Relaxed surfaces of La2S3 (I-42d)

Miller indices refer to the conventional cell with roughly a = 8.8 Å, c = 26.2 Å. A slab's termination, or an adsorbate's site, needn't be the most stable one. Unless it was free, the lattice is the bulk crystal's, which may come from another functional.

A (213) slab (48 La and 72 S atoms), relaxed in r2SCAN with the first 50 atoms held:
120
Lattice="14.507 0 0 2.6595 19.4613 0 0 0 26.3738" pbc="T T F"
S 6.458 11.737 11.199
S 13.712 11.706 11.189
S 3.102 5.193 11.3
S 10.355 5.21 11.305
S 2.635 1.953 11.353
S 9.612 10.733 11.418
S 9.043 14.869 11.403
S 5.658 17.098 11.388
S 13.679 4.233 11.528
S 13.138 8.414 11.463
S 2.359 12.423 11.927
S 8.269 2.684 11.955
S 6.425 5.886 12.026
S 4.321 9.293 11.984
S 15.036 15.633 11.971
S 12.912 19.028 11.969
La 11.164 2.531 12.239
La 5.292 3.242 12.426
La 7.211 8.891 12.418
La 15.743 9.743 12.378
La 3.37 15.567 12.447
S 9.888 7.883 13.14
S 13.637 1.416 13.213
S 1.015 6.941 13.237
S 11.575 13.31 13.195
S 5.884 14.331 13.245
S 5.123 0.466 13.264
La 1.339 3.614 13.323
La 12.546 6.215 13.322
La 8.49 12.717 13.274
La 7.9 16.799 13.282
La 11.691 10.205 13.39
La 3.91 6.911 13.559
La 7.964 0.258 13.698
La 15.154 18.231 13.713
La 14.465 13.406 13.779
La 8.593 5.41 13.864
La 4.437 11.773 13.862
S 14.227 10.636 14.689
S 6.974 10.697 14.707
S 11.052 4.14 14.773
S 3.799 4.171 14.782
S 2.635 13.847 14.936
S 3.102 17.088 14.883
S 10.355 17.105 14.889
S 10.478 0.848 15.046
S 6.952 3.166 15.001
S 6.383 7.303 14.986
S 2.999 9.532 14.971
S 13.679 16.127 15.111
S 8.845 3.345 7.931
S 16.064 11.841 8.041
S 15.939 16.426 7.958
S 11.764 18.287 8.01
S 13.067 7.387 8.305
S 2.115 0.527 8.431
S 8.854 13.491 8.442
S 7.152 16.935 8.415
S 0.67 4.008 8.46
S 11.116 10.522 8.518
La 13.962 10.006 8.771
La 3.923 17.298 8.813
La 8.386 10.825 8.932
La 9.96 16.446 8.942
La 3.165 3.317 8.995
S 12.607 15.107 9.274
La 8.637 1.11 9.442
S 7.999 8.034 9.496
La 15.357 14.105 9.483
S 11.683 1.342 9.577
S 5.804 2.404 9.623
S 3.852 14.396 9.636
S 1.864 8.883 9.738
La 14.142 17.805 9.65
La 7.948 4.93 9.785
La 3.655 11.197 9.814
La 10.845 7.853 9.974
La 6.63 14.596 10.032
La 14.409 1.621 10.141
La 15.029 6.289 10.095
La 11.251 12.973 10.317
La 7.029 19.314 10.253
S 16.857 18.227 10.965
S 9.567 18.246 11.13
S 1.758 1.604 15.495
S 14.218 4.664 15.487
S 12.409 8.019 15.714
La 4.576 1.434 15.917
S 10.411 11.58 15.854
La 11.332 14.423 15.87
S 8.233 14.598 15.929
La 13.121 1.985 16.109
La 5.174 15.071 16.083
S 6.488 17.906 16.126
La 15.365 7.769 16.346
La 5.806 5.16 16.841
S 5.108 12.337 16.805
S 13.821 13.372 16.79
La 15.889 15.534 16.849
La 12.607 18.122 16.832
La 9.143 2.747 16.852
La 5.014 9.203 16.887
S 15.416 18.514 16.939
S 7.417 0.282 17.049
S 8.717 5.457 17.027
S 3.484 6.737 17.129
La 13.017 10.706 17.176
La 7.844 11.766 17.173
La 3.804 18.791 17.215
La 12.002 5.593 17.306
La 8.915 17.175 17.307
La 1.766 3.938 17.552
S 11.49 2.982 18.193
S 4.483 3.063 18.163
S 15.144 9.682 18.239
S 11.266 16.089 18.244
S 3.741 16.096 18.254
S 0.336 1.696 18.454
S 14.461 5.97 18.472
S 7.169 9.585 18.471

A (116) slab (48 La and 72 S atoms), relaxed in r2SCAN with the first 50 atoms held:
120
Lattice="12.4228 0 0 0 22.7838 0 0 0 26.2204" pbc="T T F"
S 4.675 1.553 11.179
S 10.854 12.944 11.179
S 4.667 9.046 11.252
S 10.861 20.438 11.252
S 2.435 6.564 11.399
S 0.545 10.367 11.394
S 0.67 17.956 11.399
S 2.56 21.759 11.394
S 0.689 2.894 11.497
S 2.416 14.286 11.497
S 7.732 4.15 11.837
S 7.796 15.542 11.837
S 7.755 8.154 11.88
S 7.773 19.546 11.88
S 7.748 0.456 11.95
S 7.78 11.848 11.95
La 10.122 2.544 12.355
La 10.051 9.934 12.394
La 5.407 13.936 12.355
La 5.477 21.326 12.394
La 5.596 6.333 12.465
La 9.932 17.725 12.465
La 2.371 8.928 13.101
La 0.734 20.32 13.101
S 3.776 4.05 13.168
S 11.878 7.841 13.171
S 11.753 15.442 13.168
S 3.651 19.233 13.171
S 11.733 0.302 13.32
La 2.301 1.228 13.281
La 0.615 5.132 13.311
S 3.795 11.694 13.32
La 0.805 12.62 13.281
La 2.491 16.524 13.311
La 6.211 2.481 13.663
La 9.317 13.872 13.663
La 6.211 10.143 13.76
La 9.317 21.535 13.76
S 4.69 0.198 14.617
S 10.838 11.59 14.617
S 10.879 3.966 14.826
S 4.643 7.864 14.753
S 4.65 15.358 14.826
S 10.886 19.256 14.753
S 8.647 1.484 14.973
S 6.757 5.287 14.968
S 6.882 12.876 14.973
S 8.772 16.678 14.968
S 8.628 9.206 15.071
S 6.901 20.598 15.071
S 9.151 4.45 7.942
S 6.378 15.842 7.942
S 6.439 8.192 8.035
S 9.09 19.584 8.035
S 6.42 0.521 8.072
S 9.109 11.913 8.072
S 1.953 2.042 8.31
S 1.461 9.22 8.308
S 1.153 13.434 8.31
S 1.645 20.612 8.308
S 1.403 5.566 8.441
S 1.703 16.958 8.441
La 11.787 3.512 8.794
La 3.741 14.904 8.794
La 3.78 7.693 8.871
La 11.889 11.319 8.852
La 11.749 19.085 8.871
La 3.639 22.711 8.852
La 7.295 2.764 9.334
La 8.234 14.156 9.334
La 7.18 10.342 9.524
La 8.349 21.734 9.524
La 8.354 6.518 9.559
S 10.035 8.955 9.599
La 7.174 17.91 9.559
S 5.493 20.347 9.599
S 9.937 1.489 9.69
S 5.476 5.316 9.669
S 5.591 12.881 9.69
S 10.053 16.708 9.669
La 0.049 7.531 10.023
La 3.056 18.923 10.023
La 3.045 3.857 10.106
La 0.061 15.249 10.106
S 10.958 5.213 11.024
S 4.57 16.604 11.024
S 1.711 10.383 15.715
S 1.395 21.775 15.715
S 1.554 2.99 15.811
S 1.552 14.382 15.811
La 11.493 8.801 15.934
La 4.036 20.193 15.934
La 11.594 1.156 16.009
La 4.03 4.744 16.028
La 3.934 12.548 16.009
La 11.498 16.136 16.028
S 1.463 6.69 16.073
S 1.642 18.082 16.073
La 8.535 3.798 16.636
La 6.994 15.19 16.636
La 7.165 7.513 16.72
La 8.363 18.905 16.72
La 6.763 0.049 16.866
S 5.861 2.719 16.895
La 8.765 11.441 16.866
S 9.667 14.11 16.895
S 5.723 10.237 16.97
S 9.805 21.629 16.97
La 3.397 8.603 17.137
La 12.132 19.995 17.137
La 12.131 4.753 17.234
S 9.783 6.345 17.246
La 3.397 16.145 17.234
S 5.745 17.737 17.246
S 4.892 6.491 18.113
S 10.636 17.883 18.113
S 10.641 2.653 18.211
S 10.446 9.876 18.185
S 4.887 14.045 18.211
S 5.082 21.268 18.185

A (100) slab (48 La and 72 S atoms), relaxed in r2SCAN with the first 46 atoms held:
120
Lattice="8.7842 0 0 0 26.2199 0 0 0 28.8366" pbc="T T F"
S 2.831 1.746 12.212
S 1.561 4.809 12.212
S 2.784 10.333 12.232
S 1.608 22.442 12.232
S 1.477 13.548 12.306
S 2.915 19.227 12.306
La 2.196 16.387 12.657
La 2.28 7.562 12.841
La 2.112 25.213 12.841
S 5.098 6.993 13.077
S 8.078 25.782 13.077
S 8.171 8.3 13.16
S 5.025 15.887 13.207
S 8.151 16.888 13.207
S 5.005 24.474 13.16
La 7.542 14.117 13.711
La 5.634 18.658 13.711
La 5.45 9.832 13.795
La 7.726 22.942 13.795
La 5.634 1.007 13.88
La 7.542 5.548 13.88
S 8.151 2.777 14.383
S 5.025 3.778 14.383
S 8.171 11.364 14.431
S 5.005 21.41 14.431
S 5.098 12.672 14.514
S 8.078 20.103 14.514
La 2.28 12.103 14.75
La 2.112 20.672 14.75
La 2.196 3.277 14.934
S 2.915 0.438 15.285
S 1.477 6.117 15.285
S 2.784 9.332 15.358
S 1.561 14.855 15.379
S 2.831 17.919 15.379
S 1.608 23.443 15.358
La 0 8.799 15.991
La 4.392 15.354 15.991
La 0 17.421 15.991
La 4.392 23.976 15.991
S 6 9.332 16.624
S 7.224 14.855 16.604
S 5.953 17.919 16.604
S 7.176 23.443 16.624
S 5.869 0.438 16.698
S 7.307 6.117 16.698
S 5.582 0.634 7.948
S 7.562 5.961 7.974
S 5.425 17.941 8.119
S 3.795 12.244 8.267
S 0.561 20.427 8.317
La 6.563 3.261 8.485
La 6.578 20.354 8.626
La 6.446 12.224 8.838
S 0.562 2.752 8.884
S 3.794 3.826 8.903
S 0.462 11.481 8.877
S 3.814 21.275 8.953
La 3.082 1.032 9.288
La 1.269 5.485 9.305
La 2.784 18.603 9.353
La 2.995 9.832 9.473
La 1.287 22.852 9.506
La 1.649 14.108 9.556
S 0.52 16.68 9.715
S 3.769 7.097 9.933
S 0.6 25.737 9.963
S 0.667 8.253 10.189
S 3.694 15.887 10.173
S 3.682 24.552 10.179
La 6.653 7.393 10.275
La 6.489 25.35 10.278
La 6.488 16.646 10.48
S 7.188 22.643 10.585
S 5.983 10.192 10.678
S 7.261 13.776 10.814
S 5.946 1.816 11.087
S 7.227 4.757 11.095
S 6.241 19.421 11.171
La 0.01 2.178 11.611
La 4.376 4.315 11.624
La 8.764 10.818 11.616
La 4.466 21.923 11.584
La 6.603 3.239 16.938
La 6.496 12.128 17.223
La 6.676 20.658 17.192
S 3.68 12.65 17.381
S 0.703 20.112 17.393
S 0.508 11.374 17.5
S 3.881 21.4 17.513
S 0.639 2.86 17.601
S 3.81 3.771 17.599
La 1.307 5.639 18.168
La 3.124 0.973 18.329
La 3.132 10.088 18.516
La 1.432 14.1 18.519
La 2.941 18.694 18.535
La 1.256 22.698 18.497
S 3.835 15.872 18.779
S 0.548 16.886 18.785
La 6.402 7.611 18.892
S 0.48 8.348 18.945
La 6.782 25.14 18.88
S 3.924 24.431 18.975
La 6.573 16.421 19.124
S 0.656 25.894 19.379
S 3.723 6.84 19.486
S 5.893 1.653 19.797
S 5.795 10.253 19.775
S 7.575 13.624 19.763
S 5.589 19.136 19.777
S 7.385 22.497 19.77
S 7.45 4.938 19.912
La 8.649 2.293 20.221
La 4.637 4.225 20.222
La 8.467 11.049 20.271
La 4.704 21.738 20.269
S 2.224 11.852 20.515
S 2.168 20.916 20.514
S 2.464 2.739 20.864

A (001) slab (16 La and 24 S atoms), relaxed in r2SCAN:
40
Lattice="8.7842 0 0 0 8.7842 0 0 0 27.8739" pbc="T T F"
S 2.774 3.868 7.972
S 6.011 4.916 7.972
La 5.113 2.313 8.377
La 3.671 6.472 8.377
S 2.746 0.479 8.994
S 6.038 8.305 8.994
La 0 0 9.807
S 8.129 2.724 10.121
S 0.656 6.06 10.121
La 2.104 3.392 10.623
La 6.68 5.393 10.623
S 4.956 2.773 11.104
S 3.828 6.012 11.104
La 4.392 0 11.611
S 1.573 0.602 12.214
S 7.211 8.183 12.214
La 7.529 2.299 12.948
La 1.255 6.485 12.948
S 1.479 3.693 13.525
S 7.305 5.092 13.525
S 5.092 1.479 14.349
S 3.693 7.305 14.349
La 2.299 1.255 14.926
La 6.485 7.529 14.926
S 8.183 1.573 15.66
S 0.602 7.211 15.66
La 0 4.392 16.263
S 2.773 3.828 16.769
S 6.012 4.956 16.769
La 5.393 2.104 17.251
La 3.392 6.68 17.251
S 2.724 0.656 17.752
S 6.06 8.129 17.752
La 0 0 18.067
S 8.305 2.746 18.879
S 0.479 6.038 18.879
La 2.313 3.671 19.497
La 6.472 5.113 19.497
S 4.916 2.774 19.902
S 3.868 6.011 19.902

A (101) slab (32 La and 48 S atoms), relaxed in r2SCAN with the first 38 atoms held:
80
Lattice="8.7842 0 0 -4.3921 13.8261 0 0 0 31.5278" pbc="T T F"
La 2.112 0.046 12.034
S -1.561 6.15 12.123
S 0.613 13.07 12.101
La 3.334 11.416 12.217
S 2.831 2.856 12.311
S 0.613 9.762 12.333
S 8.078 0.511 12.437
La -2.28 8.96 12.4
La 4.392 5.483 12.545
S 1.561 5.761 13.285
La 5.634 1.625 13.658
S -2.784 11.394 13.858
La 0 11.698 14.628
S -0.633 3.144 14.698
S 2.915 0.64 14.81
S 5.098 7.557 14.798
La 2.28 8.171 14.755
S 5.025 4.093 15.016
La -1.242 5.932 15.101
S 2.784 10.992 15.058
S -0.613 8.77 15.292
La 2.196 3.444 15.379
S 5.869 0.191 16.149
La 5.45 10.021 16.382
S 1.477 6.024 16.614
La 6.588 2.772 17.385
S -0.613 11.272 17.471
La 3.15 0.284 17.663
S 0.633 2.122 17.747
S 2.784 9.05 17.705
S -1.477 5.576 17.953
La 2.28 11.871 18.008
S -3.686 12.485 17.965
S 3.759 3.071 18.065
La 0 8.343 18.136
S 6 8.648 18.905
La 1.242 4.59 19.105
S 5.953 0.455 19.479
S 5.528 3.144 7.954
S 1.722 9.21 8.54
La -3.453 12.913 8.453
S 3.573 0.069 9.047
La 6.566 5.57 9.248
La 3.042 3.174 9.286
S 2.815 12.241 9.252
S 0.531 4.838 9.379
S 0.522 1.513 9.54
S -1.454 8.359 9.644
La 6.332 0.992 9.719
La 0.084 10.952 9.72
S 3.816 5.827 9.813
La 1.346 7.429 10.474
S -2.85 11.392 10.603
S 5.963 3.291 11.303
La 0.005 3.574 11.898
S 3.691 8.526 12.063
La 0.01 0.733 20.178
S 3.67 5.789 20.228
La -2.163 11.005 20.339
S 7.287 3.367 20.464
S 0.678 10.299 20.498
S 2.823 0.028 20.641
La 3.32 8.764 20.565
La 6.451 6.239 20.724
S 0.57 6.949 20.669
S 3.811 11.635 20.835
La 4.391 2.751 20.89
S 1.642 3.019 21.915
La 1.466 12.711 22.049
S 5.965 8.696 22.12
La 2.433 5.709 22.856
S 5.141 4.702 23
La -0.168 8.724 22.985
S 8.332 0.445 23.105
S 4.983 1.305 23.335
La 7.516 3.257 23.266
S 2.56 8.448 23.323
La 2.382 0.311 23.372
S -0.874 11.607 23.37
S -0.259 5.83 23.822

A (101) slab (32 La and 48 S atoms), relaxed in r2SCAN with the first 47 atoms held:
80
Lattice="8.7842 0 0 -4.3921 13.8261 0 0 0 32.7633" pbc="T T F"
La 2.112 0.046 12.034
S -1.561 6.15 12.123
S 0.613 13.07 12.101
La 3.334 11.416 12.217
S 2.831 2.856 12.311
S 0.613 9.762 12.333
S 8.078 0.511 12.437
La -2.28 8.96 12.4
La 4.392 5.483 12.545
S 1.561 5.761 13.285
La 5.634 1.625 13.658
S -2.784 11.394 13.858
La 0 11.698 14.628
S -0.633 3.144 14.698
S 2.915 0.64 14.81
S 5.098 7.557 14.798
La 2.28 8.171 14.755
S 5.025 4.093 15.016
La -1.242 5.932 15.101
S 2.784 10.992 15.058
S -0.613 8.77 15.292
La 2.196 3.444 15.379
S 5.869 0.191 16.149
La 5.45 10.021 16.382
S 1.477 6.024 16.614
La 6.588 2.772 17.385
S -0.613 11.272 17.471
La 3.15 0.284 17.663
S 0.633 2.122 17.747
S 2.784 9.05 17.705
S -1.477 5.576 17.953
La 2.28 11.871 18.008
S -3.686 12.485 17.965
S 3.759 3.071 18.065
La 0 8.343 18.136
S 6 8.648 18.905
La 1.242 4.59 19.105
S 5.953 0.455 19.479
La 0 0.733 20.218
S 3.686 5.705 20.326
S 0.613 10.28 20.43
La -2.28 11.082 20.363
S 7.224 3.36 20.452
La 3.334 8.626 20.546
S 2.831 0.065 20.641
La 6.504 6.169 20.73
S 0.613 6.971 20.662
S 5.701 3.117 7.954
La 6.601 5.456 9.197
S 3.769 0.252 9.348
La 3.177 3.047 9.319
S 0.592 4.88 9.428
S -1.002 8.38 9.494
S 2.483 11.789 9.472
La 6.624 0.794 9.661
S 0.68 1.564 9.762
S 3.853 5.873 9.812
La -0.21 11.242 9.837
La 1.297 7.308 10.724
S -2.895 11.323 10.738
S 5.964 3.22 11.245
La 0.017 3.469 11.835
S 3.668 8.464 12.07
La 4.379 2.72 20.776
S 3.707 11.516 20.887
S 1.562 2.943 21.543
La 1.289 12.794 21.965
S 5.938 8.694 22.191
La -0.002 8.902 22.853
S 8.218 0.359 23.027
La 1.992 5.32 23.028
S 4.965 1.407 23.322
S 4.915 4.759 23.259
La 7.48 3.076 23.399
S -0.917 11.604 23.364
La 2.198 0.807 23.52
S 2.716 8.069 23.588
S -0.805 6.189 23.744
La 5.344 7.173 24.333
S 1.186 3.146 24.821

A (116) slab (48 La and 72 S atoms), relaxed in r2SCAN with the first 50 atoms held:
120
Lattice="12.4228 0 0 0 22.7838 0 0 0 26.3675" pbc="T T F"
S 4.643 7.864 11.179
S 10.886 19.256 11.179
S 10.879 3.966 11.252
S 4.65 15.358 11.252
S 8.647 1.484 11.399
S 6.757 5.287 11.394
S 6.882 12.876 11.399
S 8.772 16.678 11.394
S 8.628 9.206 11.497
S 6.901 20.598 11.497
S 1.585 10.462 11.837
S 1.521 21.854 11.837
S 1.544 3.074 11.88
S 1.562 14.466 11.88
S 1.569 6.768 11.95
S 1.537 18.16 11.95
La 3.84 4.854 12.394
La 11.618 8.856 12.355
La 11.688 16.246 12.394
La 3.911 20.248 12.355
La 11.808 1.253 12.465
La 3.721 12.645 12.465
La 8.583 3.848 13.101
La 6.946 15.24 13.101
S 5.666 2.761 13.171
S 5.541 10.362 13.168
S 9.862 14.153 13.171
S 9.987 21.754 13.168
La 6.827 0.052 13.311
S 10.007 6.614 13.32
La 7.016 7.539 13.281
La 8.702 11.444 13.311
S 5.522 18.006 13.32
La 8.512 18.931 13.281
La 3.106 8.792 13.663
La 0 20.184 13.663
La 0 5.063 13.76
La 3.106 16.455 13.76
S 4.627 6.509 14.617
S 10.902 17.901 14.617
S 10.854 2.784 14.753
S 10.861 10.277 14.826
S 4.675 14.176 14.753
S 4.667 21.669 14.826
S 0.545 0.206 14.968
S 0.67 7.796 14.973
S 2.56 11.598 14.968
S 2.435 19.188 14.973
S 2.416 4.126 15.071
S 0.689 15.518 15.071
S 0.253 3.084 8.044
S 0.403 10.584 7.994
S 2.924 14.456 8.019
S 0.205 18.114 8.031
S 7.761 4.072 8.226
S 7.397 8.409 8.213
S 7.888 15.496 8.281
S 8.376 19.78 8.268
S 7.704 0.466 8.443
S 7.98 11.864 8.451
La 9.994 9.856 8.794
La 5.943 20.97 8.816
La 9.993 2.476 8.865
La 6.091 6.202 8.95
La 5.581 13.973 8.917
La 9.871 17.481 8.858
S 3.77 4.07 9.451
S 3.604 19.449 9.48
S 11.783 0.146 9.563
S 11.883 7.731 9.571
La 2.114 9.065 9.601
S 3.846 11.536 9.624
La 0.963 12.78 9.581
S 11.736 15.222 9.563
La 2.186 16.524 9.565
La 2.097 1.535 9.7
La 0.768 20.138 9.683
La 0.563 5.141 9.828
La 6.25 2.464 10.011
La 9.294 13.826 10.129
La 6.316 10.211 10.18
La 9.347 21.576 10.223
S 4.555 0.188 10.379
S 10.88 11.526 10.885
S 7.667 5.231 15.342
S 7.601 12.897 15.427
S 7.645 16.756 15.608
S 7.773 20.732 15.627
S 7.698 9.323 15.687
S 7.635 1.601 15.946
La 5.194 3.705 16.007
La 5.271 11.033 16.018
La 5.396 18.748 16.061
La 10.37 22.625 16.105
La 10.305 15.132 16.261
La 9.901 7.453 16.386
La 0.661 10.174 16.628
La 2.332 21.543 16.637
S 12.089 5.161 16.822
S 3.401 9.002 16.828
La 2.256 13.884 16.758
S 12.088 20.432 16.84
La 2.398 6.415 16.858
S 3.677 16.562 16.898
La 0.737 17.764 16.903
La 1.158 2.671 17.073
S 12.028 12.752 17.116
S 3.724 1.196 17.194
La 9.548 3.735 17.246
La 6.302 14.711 17.214
La 6.024 22.41 17.234
La 9.486 11.428 17.286
S 4.485 12.769 18.086
S 11.202 1.522 18.151
S 3.538 4.372 18.205
S 10.992 9.28 18.243
S 4.449 20.35 18.174
S 11.691 16.191 18.336
S 8.695 13.934 18.358
S 8.982 5.964 18.476

A (100) slab (48 La and 72 S atoms), relaxed in r2SCAN with the first 46 atoms held:
120
Lattice="8.7842 0 0 0 26.2199 0 0 0 28.7432" pbc="T T F"
S 7.307 13.548 12.139
S 5.869 19.227 12.139
S 5.953 1.746 12.232
S 7.224 4.809 12.232
S 6 10.333 12.212
S 7.176 22.442 12.212
La 0 2.244 12.845
La 4.392 4.311 12.845
La 0 10.866 12.845
La 4.392 21.909 12.845
S 2.831 1.746 13.458
S 1.561 4.809 13.458
S 2.784 10.333 13.478
S 1.608 22.442 13.478
S 1.477 13.548 13.551
S 2.915 19.227 13.551
La 2.196 16.387 13.903
La 2.28 7.562 14.087
La 2.112 25.213 14.087
S 5.098 6.993 14.322
S 8.078 25.782 14.322
S 8.171 8.3 14.406
S 5.005 24.474 14.406
S 5.025 15.887 14.453
S 8.151 16.888 14.453
La 5.45 9.832 15.041
La 7.542 14.117 14.957
La 5.634 18.658 14.957
La 7.726 22.942 15.041
La 5.634 1.007 15.125
La 7.542 5.548 15.125
S 8.151 2.777 15.629
S 5.025 3.778 15.629
S 8.171 11.364 15.677
S 5.005 21.41 15.677
S 5.098 12.672 15.76
S 8.078 20.103 15.76
La 2.28 12.103 15.995
La 2.112 20.672 15.995
La 2.196 3.277 16.179
S 2.915 0.438 16.531
S 1.477 6.117 16.531
S 2.784 9.332 16.604
S 1.561 14.855 16.624
S 2.831 17.919 16.624
S 1.608 23.443 16.604
S 1.615 14.794 7.902
S 2.777 17.981 7.902
S 2.206 7.757 8.335
S 2.186 25.018 8.335
La 4.243 15.658 8.402
La 0.149 17.117 8.402
La 8.47 8.675 8.556
La 4.707 24.1 8.556
S 7.004 14.765 8.994
S 6.172 18.01 8.994
S 5.599 0.524 9.069
S 7.577 6.031 9.069
S 5.792 9.328 9.101
S 7.384 23.446 9.101
La 6.588 3.277 9.687
S 3.655 12.485 9.705
S 0.737 20.29 9.705
S 0.391 11.202 9.896
La 6.34 12.122 9.923
La 6.836 20.652 9.923
S 4.002 21.573 9.896
S 0.545 2.783 10.082
S 3.847 3.772 10.082
La 2.918 0.936 10.222
La 1.474 5.619 10.222
La 3.136 9.664 10.324
La 1.256 23.111 10.324
La 1.274 13.947 10.505
La 3.118 18.828 10.505
S 3.755 15.963 11.138
S 0.637 16.812 11.138
S 0.52 8.242 11.382
S 3.873 24.533 11.382
S 3.673 6.975 11.503
La 6.474 7.557 11.528
La 6.702 25.217 11.528
S 0.719 25.8 11.503
La 6.588 16.387 11.577
La 4.385 15.342 17.148
La 0.007 17.433 17.148
La 8.768 8.894 17.173
La 4.408 23.88 17.173
S 7.229 14.924 17.763
S 5.947 17.851 17.763
S 6.013 0.514 17.968
S 7.163 6.041 17.968
La 6.588 3.277 18.084
S 5.986 9.508 18.235
S 7.191 23.267 18.235
La 6.667 12.297 18.552
La 6.509 20.478 18.552
S 0.67 11.387 18.7
S 3.722 21.388 18.7
S 3.785 12.56 18.944
S 0.607 20.215 18.944
S 0.529 3.071 19.057
S 3.863 3.484 19.057
La 2.523 0.925 19.263
La 1.869 5.63 19.263
La 3.03 9.853 19.339
La 1.362 22.922 19.339
La 1.295 14.198 19.515
La 3.097 18.577 19.515
S 0.562 8.112 19.945
S 3.812 15.835 19.93
S 0.58 16.94 19.93
S 3.83 24.663 19.945
La 6.533 7.548 20.05
La 6.644 25.227 20.05
La 6.588 16.387 20.328
S 3.875 7.363 20.583
S 0.517 25.412 20.583
S 7.585 13.72 20.875
S 5.592 19.055 20.875
